Relaxed structures from a DFT study of the etch step (*O)3SiCl + HCl(g) → (*O)2SiCl2 + *OH (HCl breaking the Si-O back bond) on α-cristobalite SiO2(101) with 4.9 single silanols per nm²

They can include metastable forms, forms that only their symmetry keeps from distorting, and reference structures, such as a clean host or a free molecule. Many lattices were held, and may come from another functional. Learned potentials proposed many of the starting structures, and made any amorphous part.

A slab (2 Cl, 16 H, 63 O and 32 Si atoms), relaxed in r2SCAN+rVV10 with the first 40 atoms held:
113
Lattice="12.8567 0 0 -2.0524 12.6918 0 0 0 22.5" pbc="T T F"
H 7.08 2.814 6
H 3.353 5.987 6
H -0.375 9.16 6
H 8.755 12.333 6
H 1.73 0.184 6.474
H 10.859 3.357 6.474
H 7.132 6.53 6.474
H 3.405 9.703 6.474
O 5.86 1.102 7.332
O 2.133 4.275 7.332
O 11.262 7.448 7.332
O 7.535 10.621 7.332
Si 6.589 2.542 7.355
Si 2.862 5.715 7.355
Si -0.866 8.888 7.355
Si 8.264 12.061 7.355
Si 2.254 0.295 7.843
O 9.267 0.518 7.774
Si 11.383 3.467 7.843
O 5.539 3.691 7.774
Si 7.656 6.64 7.843
O 1.812 6.864 7.774
Si 3.929 9.813 7.843
O 10.941 10.037 7.774
O 0 2.816 7.898
O 9.129 5.989 7.898
O 5.402 9.162 7.898
O 1.675 12.335 7.898
Si 5.232 0.017 8.345
O 2.383 1.84 8.29
Si 1.505 3.19 8.345
O 11.512 5.013 8.29
Si 10.634 6.363 8.345
O 7.785 8.186 8.29
Si 6.907 9.536 8.345
O 4.058 11.358 8.29
O 7.806 2.577 8.414
O 4.078 5.75 8.414
O 0.351 8.923 8.414
O 9.481 12.096 8.414
Si 9.109 1.72 8.85
Si 5.377 4.893 8.849
Si 10.778 11.238 8.846
O 10.409 2.677 8.865
O 6.68 5.847 8.867
Si 1.648 8.065 8.853
O 2.953 9.019 8.867
O -0.771 12.189 8.867
O 5.251 0.626 9.845
O 1.554 3.848 9.814
O 10.653 7.009 9.823
O 6.935 10.164 9.831
O 8.944 1.136 10.348
O 5.184 4.307 10.345
O 1.437 7.492 10.349
O 10.548 10.659 10.333
O 0.183 2.119 11.211
Si 4.649 0.387 11.322
Si 0.913 3.562 11.26
O 9.239 5.348 11.268
Si 10.023 6.765 11.288
O 5.488 8.532 11.3
Si 6.321 9.921 11.298
O 1.835 11.654 11.351
O -0.139 4.728 11.62
O 5.317 11.145 11.65
O 3.637 1.592 11.684
O 9.013 7.966 11.655
Si -1.742 10.834 11.837
Si 9.489 1.364 11.858
Si 5.721 4.516 11.855
Si 1.96 7.639 11.874
O -0.28 10.156 11.943
O 3.44 7.014 12.019
O 10.957 0.734 12.072
O 7.183 3.872 12.065
O 9.599 2.929 12.221
O 5.833 6.075 12.248
O -1.57 12.393 12.231
Si 12.508 1.08 12.343
O 2.081 9.191 12.326
O 5.85 0.433 12.414
O 2.09 3.602 12.37
Si 8.719 4.277 12.371
O 11.217 6.763 12.378
Si 4.963 7.429 12.369
O 7.49 9.93 12.406
Si 1.223 10.562 12.376
O 8.454 0.598 12.841
Si 3.399 2.758 12.785
Si -0.354 5.865 12.758
O 0.944 6.832 12.839
Si 8.825 9.098 12.808
O 10.099 10.092 12.844
Si 5.138 12.301 12.761
O 4.705 3.728 12.855
O -0.141 1.764 13.808
O 1.305 11.254 13.842
O 8.816 4.89 13.865
O 5.187 7.964 13.885
H 4.953 8.875 14.102
H 0.744 1.689 14.191
O 3.043 2.157 14.249
H 9.692 5.058 14.233
O -0.706 5.164 14.181
H -0.387 4.266 14.326
O 8.695 8.468 14.287
H 5.842 3.095 14.478
H 7.924 7.921 14.472
H 1.118 10.718 14.616
Cl 4.922 11.401 14.582
H 3.75 1.745 14.761
Cl 6.152 2.298 15.443

A slab (2 Cl, 16 H, 63 O and 32 Si atoms), relaxed in r2SCAN+rVV10 with the first 40 atoms held:
113
Lattice="12.8567 0 0 -2.0524 12.6918 0 0 0 22.5" pbc="T T F"
H 7.08 2.814 6
H 3.353 5.987 6
H -0.375 9.16 6
H 8.755 12.333 6
H 1.73 0.184 6.474
H 10.859 3.357 6.474
H 7.132 6.53 6.474
H 3.405 9.703 6.474
O 5.86 1.102 7.332
O 2.133 4.275 7.332
O 11.262 7.448 7.332
O 7.535 10.621 7.332
Si 6.589 2.542 7.355
Si 2.862 5.715 7.355
Si -0.866 8.888 7.355
Si 8.264 12.061 7.355
Si 2.254 0.295 7.843
O 9.267 0.518 7.774
Si 11.383 3.467 7.843
O 5.539 3.691 7.774
Si 7.656 6.64 7.843
O 1.812 6.864 7.774
Si 3.929 9.813 7.843
O 10.941 10.037 7.774
O 0 2.816 7.898
O 9.129 5.989 7.898
O 5.402 9.162 7.898
O 1.675 12.335 7.898
Si 5.232 0.017 8.345
O 2.383 1.84 8.29
Si 1.505 3.19 8.345
O 11.512 5.013 8.29
Si 10.634 6.363 8.345
O 7.785 8.186 8.29
Si 6.907 9.536 8.345
O 4.058 11.358 8.29
O 7.806 2.577 8.414
O 4.078 5.75 8.414
O 0.351 8.923 8.414
O 9.481 12.096 8.414
Si 5.378 4.894 8.849
Si 10.779 11.24 8.842
Si 9.107 1.717 8.861
O 10.411 2.671 8.866
O 6.681 5.849 8.866
Si 1.648 8.067 8.852
O 2.954 9.022 8.869
O -0.77 12.189 8.868
O 5.248 0.659 9.817
O 1.573 3.819 9.825
O 10.721 6.971 9.833
O 6.848 10.194 9.833
O 5.189 4.315 10.345
O 10.552 10.656 10.326
O 8.934 1.151 10.373
O 1.441 7.508 10.351
O 0.239 2.027 11.198
O 9.318 5.216 11.191
Si 4.722 0.49 11.325
Si 0.937 3.486 11.264
Si 10.121 6.619 11.285
O 5.717 8.44 11.389
Si 6.522 9.844 11.377
O 3.503 1.533 11.588
O -0.137 4.629 11.625
O 2.2 11.663 11.586
O 9.091 7.767 11.703
O -0.072 10.276 11.672
Si -1.601 10.782 11.774
Si 9.52 1.342 11.877
Si 5.717 4.451 11.869
O 3.52 7.025 11.911
Si 2.016 7.613 11.86
O 10.98 0.681 12.03
O 7.195 3.783 12.003
H 6.461 1.64 12.184
O 7.889 9.88 12.212
O 5.638 10.97 12.164
Si 12.53 1.012 12.337
O 9.641 2.896 12.272
Si 8.728 4.224 12.33
O 5.853 5.985 12.342
O -1.566 12.314 12.288
O 5.911 0.866 12.35
O 2.083 3.566 12.405
O 11.288 6.631 12.401
Si 5.025 7.371 12.396
O 2.129 9.142 12.393
Si 1.347 10.56 12.395
Si 3.381 2.669 12.748
O 4.698 3.611 12.801
Si -0.257 5.765 12.776
O 1.036 6.743 12.809
Si 9.084 8.968 12.784
O 10.45 9.837 12.804
O 8.494 0.661 12.93
Si 5.939 11.914 13.453
O -0.148 1.725 13.794
O 8.761 4.921 13.791
O 5.12 7.902 13.927
O 1.158 11.15 13.9
H 0.739 1.661 14.178
O 3.048 1.99 14.188
O -0.525 5.083 14.222
H 9.62 5.098 14.192
H 4.664 8.715 14.166
H -0.332 4.141 14.304
O 8.89 8.425 14.29
H 3.597 1.256 14.48
H 8.136 7.856 14.471
H 0.664 10.621 14.532
Cl 4.291 11.856 14.649
Cl 7.384 11.288 14.751

A slab (2 Cl, 16 H, 63 O and 32 Si atoms), relaxed in r2SCAN+rVV10 with the first 40 atoms held:
113
Lattice="12.8567 0 0 -2.0524 12.6918 0 0 0 22.5" pbc="T T F"
H 7.08 2.814 6
H 3.353 5.987 6
H -0.375 9.16 6
H 8.755 12.333 6
H 1.73 0.184 6.474
H 10.859 3.357 6.474
H 7.132 6.53 6.474
H 3.405 9.703 6.474
O 5.86 1.102 7.332
O 2.133 4.275 7.332
O 11.262 7.448 7.332
O 7.535 10.621 7.332
Si 6.589 2.542 7.355
Si 2.862 5.715 7.355
Si -0.866 8.888 7.355
Si 8.264 12.061 7.355
Si 2.254 0.295 7.843
O 9.267 0.518 7.774
Si 11.383 3.467 7.843
O 5.539 3.691 7.774
Si 7.656 6.64 7.843
O 1.812 6.864 7.774
Si 3.929 9.813 7.843
O 10.941 10.037 7.774
O 0 2.816 7.898
O 9.129 5.989 7.898
O 5.402 9.162 7.898
O 1.675 12.335 7.898
Si 5.232 0.017 8.345
O 2.383 1.84 8.29
Si 1.505 3.19 8.345
O 11.512 5.013 8.29
Si 10.634 6.363 8.345
O 7.785 8.186 8.29
Si 6.907 9.536 8.345
O 4.058 11.358 8.29
O 7.806 2.577 8.414
O 4.078 5.75 8.414
O 0.351 8.923 8.414
O 9.481 12.096 8.414
Si 1.643 8.063 8.85
Si 10.781 11.239 8.85
Si 9.108 1.723 8.851
O 10.41 2.677 8.865
Si 5.377 4.893 8.858
O 6.681 5.848 8.865
O 2.954 9.013 8.869
O -0.772 12.192 8.867
O 5.269 0.638 9.835
O 1.546 3.838 9.819
O 10.696 7.016 9.813
O 6.908 10.121 9.859
O 1.365 7.487 10.33
O 10.571 10.671 10.347
O 8.937 1.165 10.358
O 5.194 4.328 10.363
O 0.151 2.112 11.21
O 9.224 5.328 11.176
Si 10.024 6.735 11.241
Si 4.628 0.356 11.285
Si 0.897 3.549 11.261
Si 6.304 9.879 11.339
O 1.834 11.61 11.258
O 5.498 8.482 11.377
O 3.586 1.537 11.637
O -0.158 4.718 11.615
O 9.004 7.939 11.574
O 5.324 11.119 11.702
Si 1.921 7.618 11.844
Si 9.451 1.391 11.879
Si 5.677 4.508 11.902
O 3.387 6.959 11.898
Si -1.751 10.85 11.865
O -0.28 10.215 12.023
O 10.915 0.761 12.113
O 7.168 3.918 12.107
O 9.566 2.954 12.271
Si 8.707 4.32 12.342
O 5.766 6.057 12.347
O 2.075 9.169 12.282
O -1.627 12.404 12.282
O 5.8 0.396 12.406
Si 12.469 1.104 12.366
O 2.066 3.575 12.378
O 11.172 6.734 12.378
Si 4.856 7.398 12.41
O 7.491 9.886 12.444
Si 1.258 10.558 12.357
Si 8.834 9.041 12.745
O 8.4 0.626 12.84
Si 3.368 2.692 12.757
O 4.659 3.661 12.835
Si -0.379 5.852 12.752
O 0.906 6.829 12.83
O 10.081 10.057 12.834
Si 5.105 12.298 12.782
O -0.166 1.816 13.816
O 8.923 5.076 13.777
O 1.403 11.239 13.831
O 4.689 8.002 13.887
H 8.75 7.273 14.12
H 0.735 1.767 14.169
O 2.99 2 14.183
H 9.812 4.995 14.158
O -0.756 5.143 14.168
O 8.681 8.241 14.168
H -0.406 4.258 14.327
H 3.393 1.147 14.383
H 2.16 10.958 14.359
H 5.379 8.097 14.56
Cl 4.863 11.505 14.638
H 7.622 8.51 15.453
Cl 6.66 8.519 16.355

A slab (2 Cl, 16 H, 63 O and 32 Si atoms), relaxed in r2SCAN+rVV10 with the first 40 atoms held:
113
Lattice="12.8567 0 0 -2.0524 12.6918 0 0 0 22.5" pbc="T T F"
H 7.08 2.814 6
H 3.353 5.987 6
H -0.375 9.16 6
H 8.755 12.333 6
H 1.73 0.184 6.474
H 10.859 3.357 6.474
H 7.132 6.53 6.474
H 3.405 9.703 6.474
O 5.86 1.102 7.332
O 2.133 4.275 7.332
O 11.262 7.448 7.332
O 7.535 10.621 7.332
Si 6.589 2.542 7.355
Si 2.862 5.715 7.355
Si -0.866 8.888 7.355
Si 8.264 12.061 7.355
Si 2.254 0.295 7.843
O 9.267 0.518 7.774
Si 11.383 3.467 7.843
O 5.539 3.691 7.774
Si 7.656 6.64 7.843
O 1.812 6.864 7.774
Si 3.929 9.813 7.843
O 10.941 10.037 7.774
O 0 2.816 7.898
O 9.129 5.989 7.898
O 5.402 9.162 7.898
O 1.675 12.335 7.898
Si 5.232 0.017 8.345
O 2.383 1.84 8.29
Si 1.505 3.19 8.345
O 11.512 5.013 8.29
Si 10.634 6.363 8.345
O 7.785 8.186 8.29
Si 6.907 9.536 8.345
O 4.058 11.358 8.29
O 7.806 2.577 8.414
O 4.078 5.75 8.414
O 0.351 8.923 8.414
O 9.481 12.096 8.414
Si 9.108 1.72 8.848
Si 1.645 8.063 8.85
Si 10.782 11.241 8.844
O 10.408 2.677 8.865
Si 5.377 4.892 8.856
O 6.68 5.848 8.865
O 2.953 9.016 8.868
O -0.772 12.194 8.866
O 5.268 0.647 9.831
O 1.552 3.848 9.814
O 10.656 7.002 9.828
O 6.914 10.141 9.85
O 8.942 1.119 10.338
O 1.389 7.485 10.333
O 10.59 10.666 10.34
O 5.191 4.311 10.353
O 0.134 2.143 11.195
Si 4.636 0.369 11.285
Si 0.897 3.57 11.255
O 9.222 5.35 11.269
Si 10.022 6.754 11.288
O 5.485 8.483 11.303
Si 6.294 9.88 11.32
O 1.85 11.619 11.263
O 3.591 1.544 11.645
O -0.144 4.748 11.61
O 9.025 7.971 11.653
O 5.302 11.107 11.698
Si 1.952 7.624 11.844
Si -1.714 10.878 11.845
Si 9.472 1.356 11.851
Si 5.696 4.487 11.886
O 3.414 6.958 11.921
O -0.257 10.217 12.029
O 10.937 0.724 12.088
O 7.173 3.867 12.079
O 9.59 2.922 12.195
O -1.569 12.437 12.231
Si 12.482 1.11 12.341
O 5.798 6.043 12.305
O 2.109 9.178 12.271
O 5.816 0.415 12.398
O 2.065 3.581 12.374
Si 8.709 4.268 12.37
O 11.203 6.766 12.394
Si 4.909 7.393 12.366
O 7.473 9.889 12.431
Si 1.283 10.561 12.359
O 8.426 0.597 12.827
Si 3.37 2.707 12.756
O 4.663 3.672 12.833
Si -0.355 5.873 12.758
O 0.936 6.847 12.838
Si 8.844 9.12 12.775
O 10.102 10.131 12.831
Si 5.11 12.297 12.771
O -0.161 1.803 13.801
O 4.931 8.079 13.823
O 1.421 11.22 13.842
O 8.869 4.867 13.864
H 0.743 1.765 14.149
O 2.983 2.031 14.188
H 9.766 4.956 14.211
O -0.705 5.163 14.178
H -0.378 4.266 14.319
O 8.712 8.47 14.273
H 2.233 11.018 14.323
H 3.433 1.214 14.43
H 5.321 7.613 14.578
Cl 4.84 11.523 14.635
H 9.505 8.536 14.814
H 7.602 7.426 15.206
Cl 6.801 6.794 16.025

A slab (2 Cl, 16 H, 63 O and 32 Si atoms), relaxed in r2SCAN+rVV10 with the first 40 atoms held:
113
Lattice="12.8567 0 0 -2.0524 12.6918 0 0 0 22.5" pbc="T T F"
H 7.08 2.814 6
H 3.353 5.987 6
H -0.375 9.16 6
H 8.755 12.333 6
H 1.73 0.184 6.474
H 10.859 3.357 6.474
H 7.132 6.53 6.474
H 3.405 9.703 6.474
O 5.86 1.102 7.332
O 2.133 4.275 7.332
O 11.262 7.448 7.332
O 7.535 10.621 7.332
Si 6.589 2.542 7.355
Si 2.862 5.715 7.355
Si -0.866 8.888 7.355
Si 8.264 12.061 7.355
Si 2.254 0.295 7.843
O 9.267 0.518 7.774
Si 11.383 3.467 7.843
O 5.539 3.691 7.774
Si 7.656 6.64 7.843
O 1.812 6.864 7.774
Si 3.929 9.813 7.843
O 10.941 10.037 7.774
O 0 2.816 7.898
O 9.129 5.989 7.898
O 5.402 9.162 7.898
O 1.675 12.335 7.898
Si 5.232 0.017 8.345
O 2.383 1.84 8.29
Si 1.505 3.19 8.345
O 11.512 5.013 8.29
Si 10.634 6.363 8.345
O 7.785 8.186 8.29
Si 6.907 9.536 8.345
O 4.058 11.358 8.29
O 7.806 2.577 8.414
O 4.078 5.75 8.414
O 0.351 8.923 8.414
O 9.481 12.096 8.414
Si 9.109 1.721 8.85
Si 5.377 4.893 8.848
Si 10.78 11.238 8.85
O 10.409 2.677 8.866
O 6.68 5.847 8.868
Si 1.648 8.064 8.852
O 2.953 9.019 8.866
O -0.772 12.193 8.865
O 5.245 0.639 9.84
O 1.547 3.85 9.812
O 10.646 7.008 9.824
O 6.934 10.16 9.833
O 8.937 1.14 10.35
O 5.183 4.302 10.342
O 1.437 7.485 10.345
O 10.574 10.664 10.342
O 0.138 2.15 11.214
Si 4.614 0.391 11.303
Si 0.891 3.583 11.255
O 9.216 5.366 11.277
Si 10.01 6.779 11.289
O 5.468 8.537 11.302
Si 6.308 9.92 11.295
O 1.813 11.653 11.315
O -0.145 4.765 11.605
O 9.005 7.989 11.645
O 5.304 11.153 11.629
O 3.607 1.597 11.674
Si 9.469 1.375 11.864
Si 5.708 4.515 11.855
Si 1.956 7.651 11.87
Si -1.749 10.862 11.859
O 3.429 7.011 12.031
O -0.288 10.199 12.022
O 10.932 0.744 12.096
O 7.169 3.872 12.081
O 9.58 2.94 12.224
O 5.824 6.075 12.239
O -1.588 12.427 12.232
O 2.101 9.211 12.28
O 5.809 0.425 12.408
Si 12.483 1.107 12.353
O 2.069 3.613 12.364
Si 8.704 4.29 12.378
O 11.198 6.779 12.384
Si 4.953 7.427 12.371
O 7.463 9.934 12.415
Si 1.234 10.574 12.389
Si 5.11 12.309 12.732
O 8.419 0.609 12.839
Si 3.375 2.764 12.777
O 4.689 3.724 12.849
Si -0.363 5.89 12.757
O 0.928 6.865 12.838
Si 8.812 9.114 12.807
O 10.067 10.127 12.844
O -0.161 1.798 13.814
O 8.805 4.899 13.873
O 5.191 7.952 13.887
O 1.302 11.189 13.887
H 4.959 8.859 14.115
H 0.716 1.697 14.21
O 3.015 2.162 14.238
H 9.683 5.079 14.234
O -0.707 5.172 14.172
H -0.391 4.27 14.303
O 8.688 8.471 14.281
H 2.158 11.215 14.327
H 5.884 3.014 14.426
H 7.934 7.9 14.459
Cl 4.846 11.386 14.552
H 3.729 1.822 14.792
Cl 6.106 2.219 15.417

A slab (2 Cl, 16 H, 63 O and 32 Si atoms), relaxed in r2SCAN+rVV10 with the first 40 atoms held:
113
Lattice="12.8567 0 0 -2.0524 12.6918 0 0 0 22.5" pbc="T T F"
H 7.08 2.814 6
H 3.353 5.987 6
H -0.375 9.16 6
H 8.755 12.333 6
H 1.73 0.184 6.474
H 10.859 3.357 6.474
H 7.132 6.53 6.474
H 3.405 9.703 6.474
O 5.86 1.102 7.332
O 2.133 4.275 7.332
O 11.262 7.448 7.332
O 7.535 10.621 7.332
Si 6.589 2.542 7.355
Si 2.862 5.715 7.355
Si -0.866 8.888 7.355
Si 8.264 12.061 7.355
Si 2.254 0.295 7.843
O 9.267 0.518 7.774
Si 11.383 3.467 7.843
O 5.539 3.691 7.774
Si 7.656 6.64 7.843
O 1.812 6.864 7.774
Si 3.929 9.813 7.843
O 10.941 10.037 7.774
O 0 2.816 7.898
O 9.129 5.989 7.898
O 5.402 9.162 7.898
O 1.675 12.335 7.898
Si 5.232 0.017 8.345
O 2.383 1.84 8.29
Si 1.505 3.19 8.345
O 11.512 5.013 8.29
Si 10.634 6.363 8.345
O 7.785 8.186 8.29
Si 6.907 9.536 8.345
O 4.058 11.358 8.29
O 7.806 2.577 8.414
O 4.078 5.75 8.414
O 0.351 8.923 8.414
O 9.481 12.096 8.414
Si 5.377 4.893 8.849
Si 10.778 11.238 8.847
Si 9.109 1.72 8.85
O 10.409 2.677 8.865
O 6.68 5.847 8.867
Si 1.648 8.065 8.852
O 2.953 9.019 8.867
O -0.771 12.19 8.867
O 5.251 0.627 9.844
O 1.554 3.849 9.814
O 10.652 7.007 9.824
O 6.936 10.163 9.832
O 8.943 1.137 10.348
O 5.184 4.308 10.346
O 1.434 7.491 10.347
O 10.55 10.66 10.333
O 0.185 2.116 11.209
Si 4.648 0.383 11.321
Si 0.914 3.56 11.26
O 9.24 5.344 11.269
Si 10.024 6.761 11.288
O 5.492 8.526 11.299
Si 6.323 9.916 11.299
O 1.832 11.651 11.343
O -0.141 4.723 11.621
O 3.636 1.588 11.684
O 9.013 7.961 11.656
O 5.317 11.138 11.651
Si -1.741 10.833 11.838
Si 9.488 1.362 11.859
Si 5.72 4.514 11.858
Si 1.959 7.636 11.871
O -0.279 10.155 11.944
O 3.44 7.01 12.01
O 10.957 0.733 12.072
O 7.182 3.87 12.067
O 9.597 2.926 12.227
O -1.57 12.392 12.234
Si 12.508 1.08 12.343
O 5.831 6.071 12.257
O 2.083 9.187 12.324
O 5.848 0.424 12.413
O 2.091 3.601 12.369
Si 8.719 4.275 12.373
O 11.217 6.76 12.379
Si 4.96 7.426 12.369
O 7.491 9.926 12.408
Si 1.225 10.559 12.372
O 8.454 0.592 12.84
Si 3.398 2.753 12.785
Si -0.354 5.861 12.759
O 0.945 6.827 12.837
Si 8.827 9.095 12.809
O 10.1 10.089 12.843
Si 5.137 12.295 12.761
O 4.706 3.721 12.856
O -0.142 1.767 13.807
O 1.317 11.251 13.838
O 8.816 4.891 13.866
O 5.171 7.966 13.884
H 4.949 8.881 14.094
H 0.743 1.691 14.191
O 3.036 2.15 14.246
H 9.694 5.061 14.232
O -0.704 5.161 14.182
H -0.391 4.26 14.323
O 8.698 8.464 14.288
H 5.87 3.06 14.464
H 7.931 7.912 14.47
H 1.181 10.702 14.614
Cl 4.924 11.395 14.584
H 3.735 1.716 14.75
Cl 6.167 2.25 15.421

A slab (2 Cl, 16 H, 63 O and 32 Si atoms), relaxed in r2SCAN+rVV10 with the first 40 atoms held:
113
Lattice="12.8567 0 0 -2.0524 12.6918 0 0 0 22.5" pbc="T T F"
H 7.08 2.814 6
H 3.353 5.987 6
H -0.375 9.16 6
H 8.755 12.333 6
H 1.73 0.184 6.474
H 10.859 3.357 6.474
H 7.132 6.53 6.474
H 3.405 9.703 6.474
O 5.86 1.102 7.332
O 2.133 4.275 7.332
O 11.262 7.448 7.332
O 7.535 10.621 7.332
Si 6.589 2.542 7.355
Si 2.862 5.715 7.355
Si -0.866 8.888 7.355
Si 8.264 12.061 7.355
Si 2.254 0.295 7.843
O 9.267 0.518 7.774
Si 11.383 3.467 7.843
O 5.539 3.691 7.774
Si 7.656 6.64 7.843
O 1.812 6.864 7.774
Si 3.929 9.813 7.843
O 10.941 10.037 7.774
O 0 2.816 7.898
O 9.129 5.989 7.898
O 5.402 9.162 7.898
O 1.675 12.335 7.898
Si 5.232 0.017 8.345
O 2.383 1.84 8.29
Si 1.505 3.19 8.345
O 11.512 5.013 8.29
Si 10.634 6.363 8.345
O 7.785 8.186 8.29
Si 6.907 9.536 8.345
O 4.058 11.358 8.29
O 7.806 2.577 8.414
O 4.078 5.75 8.414
O 0.351 8.923 8.414
O 9.481 12.096 8.414
Si 5.38 4.894 8.847
Si 9.105 1.719 8.85
O 10.408 2.671 8.869
O 6.679 5.85 8.862
Si 1.65 8.064 8.855
O 2.951 9.023 8.862
Si 10.78 11.237 8.853
O -0.772 12.192 8.864
O 1.515 3.85 9.815
O 10.642 7.039 9.81
O 6.97 10.152 9.824
O 5.261 0.625 9.852
O 5.206 4.291 10.332
O 1.462 7.485 10.349
O 10.575 10.671 10.349
O 8.895 1.121 10.351
H 5.412 12.012 10.744
O -0.009 2.257 11.234
Si 0.805 3.656 11.245
O 9.067 5.52 11.237
Si 9.932 6.888 11.247
Si 6.217 10.031 11.249
Si 4.555 0.514 11.305
O 5.191 11.286 11.341
O 5.389 8.648 11.353
O 1.736 11.793 11.401
O 3.531 1.75 11.533
O -0.194 4.89 11.539
O 8.969 8.143 11.556
Si 9.391 1.487 11.863
Si 5.659 4.588 11.86
Si 1.916 7.729 11.889
Si 11.043 10.936 11.879
O 9.549 3.078 12.051
O 5.783 6.168 12.133
O -0.35 10.315 12.127
O 10.823 0.83 12.178
O 7.118 3.964 12.168
O 3.376 7.107 12.166
O 2.028 9.303 12.222
O -1.693 12.516 12.19
Si 8.663 4.402 12.341
Si 12.385 1.192 12.373
O 1.948 3.669 12.39
O 11.09 6.856 12.38
Si 4.921 7.509 12.415
O 7.365 10.094 12.387
Si 1.192 10.666 12.44
O 5.683 0.687 12.454
Si 3.307 2.853 12.712
Si -0.441 5.988 12.71
Si 8.689 9.232 12.731
O 4.57 3.858 12.807
O 0.834 6.974 12.831
O 8.309 0.867 12.889
O 9.968 10.218 12.852
Si 6.869 0.567 13.519
O -0.206 1.843 13.841
O 8.948 4.974 13.833
O 5.124 8.02 13.935
O 1.331 11.207 13.962
O 2.997 2.152 14.145
H 9.875 4.974 14.118
O -0.814 5.234 14.108
O 8.324 8.483 14.129
H 0.693 1.751 14.188
H 6.029 8.207 14.22
H -0.36 4.408 14.313
H 8.804 7.682 14.364
H 2.184 11.079 14.392
Cl 4.784 11.446 14.445
H 3.728 1.76 14.634
Cl 6.496 1.944 14.978

A slab (2 Cl, 16 H, 63 O and 32 Si atoms), relaxed in r2SCAN+rVV10 with the first 40 atoms held:
113
Lattice="12.8567 0 0 -2.0524 12.6918 0 0 0 22.5" pbc="T T F"
H 7.08 2.814 6
H 3.353 5.987 6
H -0.375 9.16 6
H 8.755 12.333 6
H 1.73 0.184 6.474
H 10.859 3.357 6.474
H 7.132 6.53 6.474
H 3.405 9.703 6.474
O 5.86 1.102 7.332
O 2.133 4.275 7.332
O 11.262 7.448 7.332
O 7.535 10.621 7.332
Si 6.589 2.542 7.355
Si 2.862 5.715 7.355
Si -0.866 8.888 7.355
Si 8.264 12.061 7.355
Si 2.254 0.295 7.843
O 9.267 0.518 7.774
Si 11.383 3.467 7.843
O 5.539 3.691 7.774
Si 7.656 6.64 7.843
O 1.812 6.864 7.774
Si 3.929 9.813 7.843
O 10.941 10.037 7.774
O 0 2.816 7.898
O 9.129 5.989 7.898
O 5.402 9.162 7.898
O 1.675 12.335 7.898
Si 5.232 0.017 8.345
O 2.383 1.84 8.29
Si 1.505 3.19 8.345
O 11.512 5.013 8.29
Si 10.634 6.363 8.345
O 7.785 8.186 8.29
Si 6.907 9.536 8.345
O 4.058 11.358 8.29
O 7.806 2.577 8.414
O 4.078 5.75 8.414
O 0.351 8.923 8.414
O 9.481 12.096 8.414
Si 10.779 11.239 8.85
Si 9.106 1.719 8.851
O 10.407 2.677 8.864
Si 5.378 4.891 8.852
O 6.68 5.845 8.865
Si 1.649 8.065 8.855
O 2.954 9.024 8.873
O -0.77 12.191 8.866
O 5.257 0.636 9.843
O 1.524 3.844 9.816
O 10.644 7.015 9.822
O 6.932 10.149 9.83
O 8.927 1.143 10.349
O 5.177 4.295 10.34
O 10.578 10.669 10.346
O 1.447 7.5 10.355
O 0.045 2.188 11.218
Si 0.832 3.604 11.248
O 9.118 5.424 11.24
Si 6.213 9.859 11.246
Si 4.597 0.44 11.296
Si 9.953 6.813 11.263
O 5.573 8.364 11.257
O 1.887 11.653 11.365
H 4.137 10.552 11.526
O 5.019 10.938 11.464
O 3.469 1.573 11.555
O -0.185 4.814 11.57
O 8.971 8.05 11.591
Si 9.418 1.414 11.865
Si 5.656 4.448 11.881
Si 1.933 7.671 11.893
Si 11.061 10.9 11.874
O 7.142 3.844 12.085
O 3.403 7.047 12.095
O -0.316 10.281 12.079
O 10.862 0.763 12.153
O 9.575 2.995 12.166
O -1.656 12.467 12.237
Si 8.665 4.32 12.343
O 5.761 5.988 12.327
O 2.061 9.237 12.3
Si 12.412 1.147 12.37
O 1.992 3.617 12.378
O 11.118 6.795 12.39
Si 4.956 7.382 12.4
O 7.372 10.026 12.365
Si 1.218 10.614 12.428
O 5.701 0.645 12.462
Si 3.284 2.703 12.712
Si -0.421 5.92 12.734
Si 8.701 9.177 12.732
O 4.602 3.632 12.797
O 0.864 6.902 12.834
O 9.992 10.154 12.833
O 8.35 0.707 12.852
Si 6.906 0.546 13.515
O -0.199 1.837 13.826
O 8.859 4.953 13.829
O 5.08 8.063 13.862
O 1.329 11.251 13.922
O 2.895 1.997 14.129
O -0.771 5.18 14.141
H 0.712 1.79 14.156
H 9.758 4.909 14.185
H 5.969 8.253 14.19
O 8.341 8.466 14.151
H -0.39 4.307 14.294
H 3.342 1.18 14.376
H 8.778 7.638 14.37
H 2.158 11.094 14.39
Cl 4.721 11.473 14.533
Cl 6.651 2.001 14.909
